Relaxed structures from a DFT study of an O vacancy near the interface of SiO2 on Si3N4

They can include metastable forms and reference structures, such as a clean host or a free molecule. Learned potentials proposed many of the starting structures, and made any amorphous part.

A periodic cell (H11N81O74Si97, charge +1, net moment 1 μB), relaxed in r2SCAN:
263
Lattice="11.3 0 0 0 11.3 0 0.0291 0.0511 25.4063" pbc="T T T"
O 6.309 10.181 0.137
Si 6.872 8.66 0.231
O 9.06 5.859 0.312
N 1.798 6.507 0.332
Si 3.213 9.767 0.316
O 10.493 10.613 0.316
N 10.71 7.888 0.382
Si 9.622 2.27 0.696
O 4.994 5.953 0.77
N 4.189 8.396 0.805
O 11.072 2.974 0.938
N 1.671 9.298 0.872
Si 1.14 2.038 1.058
Si 6.124 4.827 1.068
N 3.777 11.178 1.093
N 8.29 3.119 1.282
Si 3.476 3.849 1.305
Si 5.511 10.942 1.286
Si 10.021 6.622 1.379
N 6.265 1.07 1.619
O 2.557 2.554 1.639
N 5.088 3.539 1.705
N 9.259 0.889 1.833
N 6.64 7.995 1.814
Si 10.616 11.143 1.886
N 11.219 5.526 1.986
Si 1.537 6.156 1.957
Si 7.771 1.621 2.085
N 0.669 0.904 2.22
N 2.722 4.98 2.324
N 7.117 5.311 2.407
Si 5.038 8.44 2.37
Si 1.307 9.213 2.577
Si 5.516 2.19 2.724
Si 8.038 3.92 2.797
N 10.98 9.783 2.85
N 5.21 10.078 2.799
Si 7.403 6.949 2.939
N 9.16 7.114 2.875
H 10.27 9.065 2.947
Si 3.759 11.043 2.89
N 1.487 7.562 3.07
N 7.072 2.582 3.417
Si 10.99 4.626 3.44
H 3.636 6.907 3.472
N 2.386 10.204 3.512
N 4.307 1.29 3.63
N 0.892 3.438 3.731
N 9.501 3.853 3.721
N 4.421 7.503 3.686
Si 0.712 1.708 3.845
Si 2.396 4.257 3.844
H 9.721 1.846 4.113
N 10.475 1.291 4.485
Si 9.668 6.724 4.524
N 11.173 6.004 4.63
N 6.843 7.387 4.575
N 2.435 5.683 4.728
Si 1.354 6.93 4.72
N 1.967 1.154 4.915
N 3.448 3.536 4.987
Si 3.534 1.874 5.111
N 8.454 5.549 5.113
Si 1.904 10.726 5.108
H 7.422 2.443 5.248
Si 5.261 7.219 5.16
Si 9.045 4.009 5.449
N 0.342 10.418 5.69
Si 10.295 0.318 5.824
N 9.275 7.785 5.838
Si 7.801 6.842 5.92
N 8.097 2.691 5.981
Si 3.326 4.996 5.958
N 4.888 5.67 6.022
N 1.862 7.704 6.212
N 3.095 10.146 6.235
H 5.603 10.698 6.33
N 8.94 10.682 6.331
H 10.876 4.972 6.374
N 10.197 4.267 6.643
N 5.087 8.282 6.566
N 4.204 1.534 6.682
Si 3.371 8.522 6.798
Si 9.308 9.072 6.908
Si 4.342 11.122 6.928
N 10.752 0.829 7.372
N 2.291 5.159 7.37
Si 5.821 5.263 7.431
N 7.026 6.554 7.401
Si 0.378 10.626 7.398
Si 7.512 2.464 7.582
N 6.101 3.533 7.652
Si 1.833 6.784 7.736
N 7.734 9.151 7.809
Si 8.053 10.886 7.843
Si 6.353 8.133 7.878
N 6.849 0.841 7.95
N 10.775 9.272 7.957
Si 4.702 2.551 8.082
N 1.644 0.182 8.192
Si 10.27 3.76 8.236
N 0.605 3.127 8.267
N 3.176 7.676 8.322
Si 0.539 1.47 8.478
N 8.967 2.67 8.554
Si 1.966 4.044 8.623
N 4.279 10.805 8.654
N 4.924 5.529 8.847
N 3.29 3.085 8.894
N 0.583 6.934 8.933
Si 5.698 0.356 9.238
Si 0.243 8.584 9.302
N 8.919 11.172 9.322
Si 4.297 6.992 9.441
Si 2.668 10.886 9.405
N 5.619 8.127 9.489
N 10.199 4.85 9.558
H 5.291 4.966 9.607
Si 9.434 1.486 9.739
N 5.142 1.857 9.695
N 1.718 9.501 9.886
N 11.151 1.319 10.11
H 9.361 4.78 10.115
N 1.67 4.804 10.152
Si 0.215 5.724 10.181
Si 3.625 2.273 10.407
N 6.454 10.646 10.352
N 2.582 0.887 10.642
Si 8.027 11.203 10.781
N 10.877 8.676 10.884
Si 5.838 9.127 10.867
N 3.817 6.448 11.023
H 8.751 7.06 10.982
N 8.354 1.62 11.054
Si 2.867 4.988 11.341
Si 0.951 0.908 11.382
Si 1.14 9.199 11.47
N 3.574 3.43 11.733
Si 9.918 7.535 11.737
N 11.108 6.238 11.813
N 4.403 9.114 11.91
O 6.992 8.745 11.981
Si 3.704 7.577 12.31
N 0.885 10.677 12.264
N 1.982 7.993 12.45
N 8.54 10.871 12.414
Si 8.701 1.327 12.692
O 2.161 5.386 12.77
Si 1.07 6.579 12.929
O 5.522 4.571 13.036
Si 7.315 9.931 13.086
N 5.918 10.997 13.115
N 10.079 2.071 13.213
Si 4.326 3.479 13.33
N 9.515 8.153 13.292
Si 4.466 10.145 13.335
H 10.056 8.988 13.501
Si 0.338 1.922 13.6
O 3.127 11.015 13.598
N 4.594 6.951 13.742
O 7.56 1.785 13.766
O 4.947 2.064 13.753
Si 1.546 10.714 13.829
Si 5.946 5.858 13.929
O 7.388 6.656 13.861
Si 6.156 1.078 14.077
O 0.936 3.192 14.389
O 0.806 0.656 14.538
O 0.683 6.829 14.503
Si 8.335 7.851 14.497
O 3.402 3.786 14.685
N 7.456 9.34 14.713
O 1.237 9.427 14.738
N 4.711 9.44 14.912
Si 4.391 7.815 15.219
O 6.151 5.119 15.375
Si 1.374 7.974 15.436
Si 2.088 3.295 15.522
O 6.183 0.413 15.582
O 2.899 7.56 15.745
Si 6.139 10.054 15.661
O 9.079 7.566 15.915
O 2.296 1.841 16.298
O 5.478 7.347 16.352
O 1.458 4.34 16.631
Si 6.211 5.953 16.748
O 0.757 8.132 16.923
O 8.865 1.872 17.039
O 10.288 5.506 16.963
Si 9.196 6.674 17.255
O 6.021 9.802 17.278
Si 1.672 0.821 17.419
O 7.675 6.106 17.434
O 1.948 10.503 17.448
O 0.033 0.852 17.455
Si 0.207 4.673 17.618
O 5.314 5.124 17.771
Si 10.229 1.864 17.928
Si 1.207 9.176 18.093
O 10.847 3.287 18.184
Si 7.818 1.816 18.276
O 4.587 2.777 18.377
O 6.915 0.571 18.492
O 7.143 3.221 18.564
O 9.645 7.445 18.63
Si 5.799 10.701 18.594
O 11.089 9.649 18.736
O 4.402 0.174 18.802
O 2.223 1.47 18.802
Si 5.667 3.921 18.754
O 0.661 5.413 18.965
Si 3.786 1.623 19.185
O 2.117 8.399 19.21
O 9.218 1.445 19.326
Si 9.975 8.768 19.52
O 8.563 9.528 19.711
O 6.042 9.866 19.957
O 5.719 4.606 20.2
O 3.88 6.593 20.219
Si 2.578 7.529 20.522
Si 0.809 5.114 20.553
O 3.916 2.139 20.704
O 1.874 3.893 20.678
Si 7.413 9.855 20.814
Si 9.112 0.995 21.033
O 10.583 8.695 21.04
Si 4.86 5.642 21.114
O 1.409 6.529 21.084
O 7.764 0.121 21.258
O 10.704 4.665 21.279
O 10.342 0.047 21.396
Si 3.127 3.296 21.525
O 9.09 2.474 21.651
O 2.989 8.539 21.728
O 4.001 4.58 22.001
O 5.853 6.574 21.953
O 7.311 8.794 22.027
Si 10.875 9.941 22.074
O 1.147 10.262 22.289
Si 10.055 3.61 22.362
O 2.609 2.497 22.798
Si 6.839 7.459 22.881
O 11.248 2.714 22.956
Si 2.227 9.251 22.96
O 8.123 6.546 23.277
O 10.135 9.568 23.452
O 9.206 4.284 23.559
Si 1.361 2.967 23.682
O 1.417 4.649 23.74
O 1.291 8.198 23.773
O 3.669 6.574 23.982
O 3.224 9.895 24.067
Si 8.323 5.372 24.399
N 6.102 7.827 24.376
Si 2.527 5.533 24.566
H 9.535 1.841 24.725
O 1.449 1.893 24.889
O 6.91 4.801 24.992
Si 4.696 7.198 25.12
Si 9.959 9.304 25.051
O 3.34 4.261 25.16
O 8.435 8.905 25.275
Si 1.076 8.026 25.369

A periodic cell (H11N81O74Si97, charge +2), relaxed in r2SCAN:
263
Lattice="11.3 0 0 0 11.3 0 0.0291 0.0511 25.4063" pbc="T T T"
O 6.315 10.196 0.13
Si 6.873 8.674 0.233
O 9.046 5.878 0.321
N 1.801 6.52 0.33
Si 3.211 9.786 0.307
O 10.494 10.626 0.303
N 10.713 7.898 0.379
Si 9.623 2.285 0.681
O 4.984 5.975 0.779
N 4.188 8.418 0.803
O 11.073 2.987 0.928
N 1.669 9.311 0.861
Si 1.141 2.051 1.052
Si 6.114 4.847 1.066
N 3.778 11.2 1.078
N 8.289 3.133 1.266
Si 3.472 3.867 1.309
Si 5.511 10.96 1.271
Si 10.02 6.636 1.373
N 6.261 1.09 1.605
O 2.551 2.573 1.646
N 5.083 3.559 1.708
N 9.258 0.904 1.823
N 6.636 8.013 1.819
Si 10.613 11.155 1.869
N 11.219 5.54 1.979
Si 1.536 6.172 1.953
Si 7.769 1.635 2.066
N 0.667 0.916 2.211
N 2.721 4.999 2.334
N 7.112 5.324 2.405
Si 5.035 8.463 2.367
Si 1.301 9.225 2.559
Si 5.517 2.207 2.713
Si 8.037 3.932 2.78
N 10.975 9.796 2.836
N 5.209 10.102 2.791
Si 7.399 6.96 2.933
N 9.157 7.122 2.874
H 10.265 9.076 2.93
Si 3.758 11.065 2.866
N 1.482 7.578 3.072
N 7.074 2.593 3.406
Si 10.991 4.632 3.423
H 3.624 6.94 3.468
N 2.386 10.22 3.48
N 4.3 1.312 3.617
N 0.891 3.448 3.731
N 9.504 3.858 3.701
N 4.415 7.526 3.687
Si 0.711 1.719 3.827
Si 2.389 4.276 3.85
H 9.707 1.805 4.061
N 10.475 1.293 4.465
Si 9.661 6.715 4.51
N 11.171 6.008 4.626
N 6.841 7.386 4.58
N 2.427 5.702 4.739
Si 1.343 6.945 4.718
N 1.959 1.159 4.91
N 3.423 3.548 5.011
Si 3.526 1.886 5.094
N 8.452 5.536 5.108
Si 1.915 10.729 5.069
H 7.417 2.447 5.23
Si 5.257 7.219 5.152
Si 9.051 3.996 5.424
N 0.352 10.381 5.645
Si 10.299 0.29 5.772
N 9.274 7.765 5.835
Si 7.797 6.824 5.915
N 8.097 2.685 5.964
Si 3.313 5.015 5.966
N 4.883 5.671 6.018
N 1.857 7.719 6.229
N 3.131 10.144 6.177
H 5.673 10.702 6.172
H 10.886 4.953 6.34
N 8.943 10.667 6.297
N 10.213 4.244 6.615
N 5.078 8.268 6.581
N 4.234 1.522 6.65
Si 3.369 8.537 6.79
Si 4.425 11.105 6.81
Si 9.289 9.059 6.877
N 10.773 0.804 7.318
Si 0.391 10.597 7.34
N 2.285 5.2 7.395
Si 5.818 5.258 7.421
N 7.027 6.542 7.403
Si 7.528 2.461 7.563
N 6.11 3.53 7.657
Si 1.821 6.827 7.759
N 7.725 9.143 7.783
Si 8.059 10.872 7.809
N 6.867 0.833 7.92
Si 6.35 8.117 7.874
N 10.761 9.274 7.942
N 1.691 0.159 8.094
Si 4.71 2.537 8.053
Si 10.284 3.748 8.208
N 0.62 3.119 8.256
Si 0.577 1.461 8.379
N 3.137 7.762 8.375
N 9 2.639 8.529
N 4.367 10.749 8.543
Si 1.973 4.052 8.618
N 4.894 5.534 8.822
N 3.288 3.07 8.873
N 0.593 6.99 8.996
Si 5.736 0.337 9.198
Si 0.146 8.612 9.325
Si 2.794 10.882 9.252
N 8.924 11.128 9.289
Si 4.286 6.998 9.438
N 10.219 4.847 9.526
N 5.623 8.111 9.49
H 5.257 4.976 9.588
Si 9.462 1.431 9.693
N 5.134 1.819 9.655
N 11.2 1.21 10.025
H 9.345 4.836 10.033
N 1.551 9.765 9.981
N 1.669 4.804 10.145
Si 0.216 5.718 10.189
N 6.46 10.63 10.334
Si 3.627 2.241 10.376
N 2.664 0.779 10.548
Si 8.039 11.178 10.758
Si 1.02 0.284 10.882
N 10.839 8.661 10.929
Si 5.842 9.115 10.86
N 8.397 1.584 11.017
N 3.82 6.425 11.025
H 8.735 7.01 10.991
Si 2.868 4.956 11.336
Si 1.096 9.126 11.562
N 3.548 3.374 11.72
N 11.1 6.211 11.827
Si 9.887 7.483 11.768
N 4.394 9.105 11.9
O 6.986 8.725 11.978
Si 3.726 7.556 12.31
N 0.846 10.656 12.316
N 1.984 7.939 12.434
N 8.552 10.836 12.389
Si 8.755 1.295 12.655
O 2.152 5.334 12.77
Si 1.069 6.528 12.943
N 10.182 1.967 13.099
O 5.44 4.56 13.051
Si 7.319 9.916 13.076
N 5.926 10.995 13.091
Si 4.277 3.433 13.336
N 9.494 8.105 13.312
Si 4.473 10.153 13.32
H 10.035 8.938 13.524
O 3.131 11.045 13.559
O 7.595 1.769 13.713
N 4.582 6.951 13.748
O 4.961 2.059 13.78
Si 1.57 10.735 13.845
Si 5.91 5.831 13.947
O 7.358 6.622 13.881
Si 6.19 1.076 14.052
Si 0.029 1.924 14.147
O 0.71 6.822 14.511
Si 8.306 7.821 14.516
O 0.85 0.644 14.639
O 3.281 3.704 14.657
N 7.447 9.324 14.704
O 1.282 9.417 14.713
O 0.724 3.2 14.768
N 4.705 9.455 14.9
Si 4.403 7.828 15.223
O 6.098 5.086 15.389
Si 1.396 7.973 15.449
O 6.225 0.412 15.556
Si 2.086 3.303 15.686
Si 6.142 10.06 15.656
O 2.918 7.564 15.768
O 9.072 7.546 15.922
O 5.517 7.354 16.326
O 2.317 1.838 16.408
O 1.571 4.4 16.793
Si 6.212 5.944 16.751
O 0.758 8.144 16.918
O 10.333 5.513 16.99
O 8.911 1.952 17.074
Si 9.204 6.657 17.266
O 6.001 9.813 17.268
O 7.69 6.057 17.412
Si 1.675 0.812 17.522
O 0.036 0.885 17.505
O 1.94 10.5 17.491
Si 0.248 4.721 17.708
O 5.302 5.16 17.793
Si 10.25 1.913 18.007
Si 1.195 9.164 18.12
Si 7.826 1.843 18.28
O 10.91 3.318 18.26
O 6.962 0.562 18.444
O 4.534 2.825 18.387
O 7.105 3.223 18.565
O 9.62 7.445 18.636
Si 5.815 10.723 18.586
O 11.069 9.642 18.731
O 4.434 0.223 18.793
Si 5.64 3.944 18.77
O 2.22 1.446 18.907
O 0.642 5.492 19.048
Si 3.796 1.647 19.225
O 2.094 8.379 19.229
O 9.215 1.483 19.356
Si 9.957 8.768 19.529
O 8.554 9.539 19.719
O 6.042 9.89 19.95
O 5.714 4.619 20.217
O 3.877 6.601 20.235
Si 0.819 5.143 20.626
Si 2.582 7.537 20.554
O 3.959 2.17 20.734
O 1.889 3.918 20.698
Si 7.405 9.873 20.821
O 10.578 8.697 21.04
Si 9.101 1.011 21.065
Si 4.862 5.658 21.134
O 1.431 6.546 21.168
O 7.749 0.141 21.261
O 10.71 4.682 21.328
O 10.329 0.053 21.403
Si 3.143 3.316 21.549
O 9.084 2.488 21.682
O 3.007 8.575 21.728
O 4.011 4.6 22.032
O 5.859 6.595 21.957
O 7.306 8.815 22.035
Si 10.869 9.946 22.074
O 1.139 10.273 22.282
Si 10.054 3.619 22.396
O 2.612 2.5 22.804
Si 6.843 7.476 22.888
O 11.247 2.714 22.974
Si 2.229 9.274 22.957
O 8.126 6.56 23.28
O 10.128 9.568 23.449
O 9.205 4.292 23.59
Si 1.365 2.972 23.687
O 1.42 4.655 23.739
O 1.298 8.213 23.766
O 3.67 6.59 23.981
O 3.223 9.921 24.062
Si 8.314 5.388 24.406
N 6.104 7.838 24.382
Si 2.53 5.546 24.562
H 9.536 1.844 24.715
O 1.461 1.895 24.891
O 6.897 4.822 24.992
Si 9.958 9.312 25.048
Si 4.693 7.215 25.12
O 3.34 4.276 25.165
O 8.439 8.912 25.288
Si 1.078 8.037 25.359

A periodic cell (H11N81O74Si97), relaxed in r2SCAN:
263
Lattice="11.3 0 0 0 11.3 0 0.0291 0.0511 25.4063" pbc="T T T"
O 6.312 10.181 0.135
Si 6.873 8.659 0.229
O 9.068 5.857 0.305
N 1.799 6.507 0.335
Si 3.216 9.764 0.315
O 10.492 10.612 0.317
N 10.71 7.887 0.38
Si 9.624 2.272 0.701
O 5 5.951 0.767
N 4.192 8.394 0.804
O 11.074 2.976 0.939
N 1.673 9.298 0.872
Si 1.14 2.038 1.059
Si 6.13 4.825 1.07
N 3.781 11.177 1.09
N 8.294 3.122 1.288
Si 3.479 3.849 1.306
Si 5.514 10.943 1.286
Si 10.023 6.621 1.38
N 6.27 1.071 1.618
O 2.561 2.551 1.633
N 5.091 3.538 1.703
N 9.259 0.889 1.833
N 6.643 7.994 1.811
Si 10.618 11.144 1.889
N 11.221 5.526 1.988
Si 1.539 6.157 1.961
Si 7.774 1.624 2.09
N 0.67 0.904 2.22
N 2.722 4.977 2.322
N 7.122 5.312 2.407
Si 5.042 8.439 2.372
Si 1.313 9.214 2.58
Si 5.518 2.19 2.726
Si 8.042 3.922 2.807
N 10.984 9.782 2.847
N 5.214 10.078 2.796
Si 7.407 6.951 2.943
N 9.164 7.118 2.872
Si 3.762 11.044 2.892
H 10.274 9.064 2.952
N 1.492 7.562 3.07
N 7.073 2.583 3.419
Si 10.993 4.629 3.448
H 3.638 6.913 3.479
N 2.39 10.205 3.512
N 4.311 1.29 3.627
N 0.894 3.438 3.73
N 9.504 3.855 3.728
N 4.428 7.504 3.686
Si 2.4 4.257 3.847
Si 0.714 1.707 3.853
H 9.729 1.862 4.14
N 10.478 1.286 4.488
Si 9.673 6.733 4.527
N 11.178 6.01 4.629
N 6.847 7.395 4.572
N 2.442 5.685 4.724
Si 1.363 6.932 4.727
N 1.976 1.155 4.91
N 3.456 3.537 4.982
Si 3.541 1.876 5.117
N 8.456 5.56 5.106
Si 1.91 10.728 5.117
Si 5.267 7.224 5.167
H 7.428 2.445 5.272
Si 9.046 4.021 5.464
N 0.35 10.422 5.694
Si 10.301 0.323 5.842
N 9.28 7.796 5.836
Si 7.807 6.854 5.921
N 8.11 2.697 5.994
Si 3.335 4.998 5.959
N 4.899 5.671 6.018
N 1.874 7.707 6.211
N 3.108 10.149 6.232
H 5.611 10.706 6.322
N 8.947 10.688 6.347
H 10.862 5.005 6.401
N 5.099 8.287 6.567
N 4.215 1.539 6.678
N 10.189 4.293 6.659
Si 3.382 8.527 6.805
Si 9.317 9.08 6.92
Si 4.354 11.126 6.934
N 10.764 0.832 7.381
N 2.3 5.158 7.363
Si 5.834 5.263 7.432
N 7.033 6.561 7.397
Si 0.388 10.633 7.408
Si 7.53 2.462 7.605
N 6.115 3.536 7.649
Si 1.843 6.783 7.739
N 7.749 9.154 7.823
Si 6.366 8.14 7.89
Si 8.076 10.895 7.884
N 6.86 0.842 7.954
N 10.786 9.271 7.956
Si 4.714 2.556 8.086
N 1.651 0.186 8.199
N 0.614 3.125 8.246
Si 10.279 3.756 8.247
N 3.189 7.672 8.318
Si 0.538 1.469 8.514
N 8.984 2.664 8.569
Si 1.97 4.039 8.618
N 4.289 10.805 8.651
N 4.938 5.534 8.844
N 3.3 3.09 8.889
N 0.587 6.931 8.922
Si 5.706 0.357 9.244
Si 0.256 8.585 9.305
Si 4.309 6.994 9.446
Si 2.671 10.893 9.419
N 8.925 11.185 9.36
N 5.628 8.132 9.493
N 10.197 4.862 9.556
H 5.289 4.96 9.602
N 5.154 1.863 9.687
Si 9.457 1.499 9.795
N 1.731 9.489 9.88
N 11.171 1.349 10.132
N 1.676 4.809 10.14
H 9.42 4.691 10.178
Si 0.219 5.726 10.178
Si 3.634 2.269 10.407
N 6.457 10.656 10.363
N 2.608 0.884 10.641
Si 8.025 11.245 10.825
N 10.886 8.67 10.879
Si 5.842 9.137 10.878
N 3.826 6.442 11.019
H 8.752 7.062 10.98
N 8.359 1.647 11.088
Si 2.872 4.983 11.334
Si 0.986 0.982 11.463
Si 1.147 9.207 11.473
N 3.588 3.438 11.72
Si 9.921 7.537 11.733
N 11.108 6.234 11.807
N 4.398 9.102 11.908
O 6.992 8.752 11.99
Si 3.701 7.566 12.308
N 0.903 10.672 12.254
N 1.985 7.98 12.445
N 8.523 10.901 12.45
Si 8.716 1.395 12.761
O 2.165 5.383 12.759
Si 1.07 6.571 12.923
O 5.53 4.546 13.05
Si 7.304 9.951 13.091
N 5.885 10.981 13.119
Si 4.309 3.474 13.331
N 9.518 8.155 13.289
Si 4.44 10.13 13.338
N 10.018 2.092 13.385
Si 0.303 1.921 13.53
H 10.03 9.013 13.478
O 3.113 10.997 13.617
O 7.447 1.832 13.717
N 4.595 6.933 13.742
O 4.851 2.028 13.755
Si 1.518 10.734 13.833
Si 5.95 5.842 13.927
O 7.386 6.651 13.855
Si 6.098 1.078 14.06
O 0.972 3.183 14.327
O 0.788 0.663 14.545
O 0.677 6.818 14.497
Si 8.327 7.856 14.483
O 3.414 3.824 14.694
N 7.443 9.337 14.713
O 1.225 9.421 14.733
N 4.697 9.42 14.916
Si 4.381 7.797 15.216
O 6.165 5.118 15.382
Si 1.366 7.973 15.419
Si 2.076 3.292 15.474
O 6.148 0.409 15.574
Si 6.122 10.052 15.647
O 2.887 7.545 15.741
O 9.063 7.568 15.911
O 2.307 1.851 16.285
O 5.456 7.335 16.366
O 1.44 4.329 16.605
Si 6.206 5.952 16.75
O 0.752 8.126 16.915
O 8.841 1.848 17.022
O 10.272 5.507 16.954
Si 9.186 6.676 17.246
O 6.017 9.799 17.272
O 0.029 0.84 17.44
Si 1.668 0.822 17.378
O 1.949 10.502 17.432
O 7.665 6.115 17.451
Si 0.193 4.66 17.584
O 5.315 5.114 17.774
Si 10.219 1.854 17.882
Si 1.208 9.177 18.072
O 10.821 3.28 18.156
Si 7.811 1.804 18.267
O 4.592 2.762 18.381
O 6.899 0.57 18.506
O 7.147 3.213 18.569
O 9.646 7.443 18.625
Si 5.789 10.693 18.585
O 11.096 9.647 18.734
O 4.391 0.159 18.808
O 2.214 1.462 18.779
Si 5.669 3.909 18.75
O 0.649 5.392 18.942
Si 3.771 1.611 19.171
O 2.119 8.401 19.198
O 9.215 1.433 19.311
Si 9.979 8.765 19.509
O 8.566 9.526 19.706
O 6.04 9.856 19.95
O 5.716 4.595 20.201
O 3.879 6.591 20.213
Si 0.797 5.107 20.527
Si 2.572 7.525 20.504
O 3.892 2.127 20.695
O 1.859 3.886 20.673
Si 7.412 9.851 20.802
Si 9.113 0.99 21.009
O 10.58 8.693 21.036
Si 4.856 5.635 21.105
O 1.401 6.522 21.058
O 7.767 0.114 21.253
O 10.696 4.664 21.269
O 10.344 0.046 21.39
Si 3.115 3.289 21.513
O 9.091 2.466 21.64
O 2.979 8.527 21.722
O 3.989 4.575 21.989
O 5.847 6.565 21.953
O 7.308 8.788 22.019
Si 10.874 9.94 22.066
Si 10.05 3.607 22.349
O 1.146 10.258 22.289
O 2.603 2.5 22.797
Si 6.835 7.455 22.875
O 11.244 2.718 22.953
Si 2.225 9.242 22.956
O 8.12 6.544 23.274
O 10.138 9.569 23.45
O 9.2 4.281 23.547
Si 1.356 2.97 23.681
O 1.413 4.65 23.747
O 1.29 8.192 23.774
O 3.669 6.573 23.984
O 3.224 9.886 24.063
Si 8.325 5.369 24.395
N 6.102 7.827 24.371
Si 2.527 5.533 24.569
H 9.535 1.846 24.729
O 1.444 1.895 24.888
O 6.914 4.799 24.992
Si 9.961 9.304 25.049
Si 4.698 7.197 25.12
O 3.344 4.261 25.16
O 8.436 8.904 25.268
Si 1.077 8.025 25.371
